Relaxed crystal structures

Cs6O (Fd-3m), relaxed in r2SCAN:
{"group": "Fd-3m", "origin": 2, "cell": {"a": 17.923}, "sites": [["O", "8a", 0.125, 0.125, 0.125], ["Cs", "16d", 0.5, 0.5, 0.5], ["Cs", "32e", 0.2098, 0.2098, 0.2098]]}

Cs6Te (Fd-3m), relaxed in r2SCAN:
{"group": "Fd-3m", "origin": 2, "cell": {"a": 19.577}, "sites": [["Te", "8a", 0.125, 0.125, 0.125], ["Cs", "16d", 0.5, 0.5, 0.5], ["Cs", "32e", 0.2289, 0.2289, 0.2289]]}
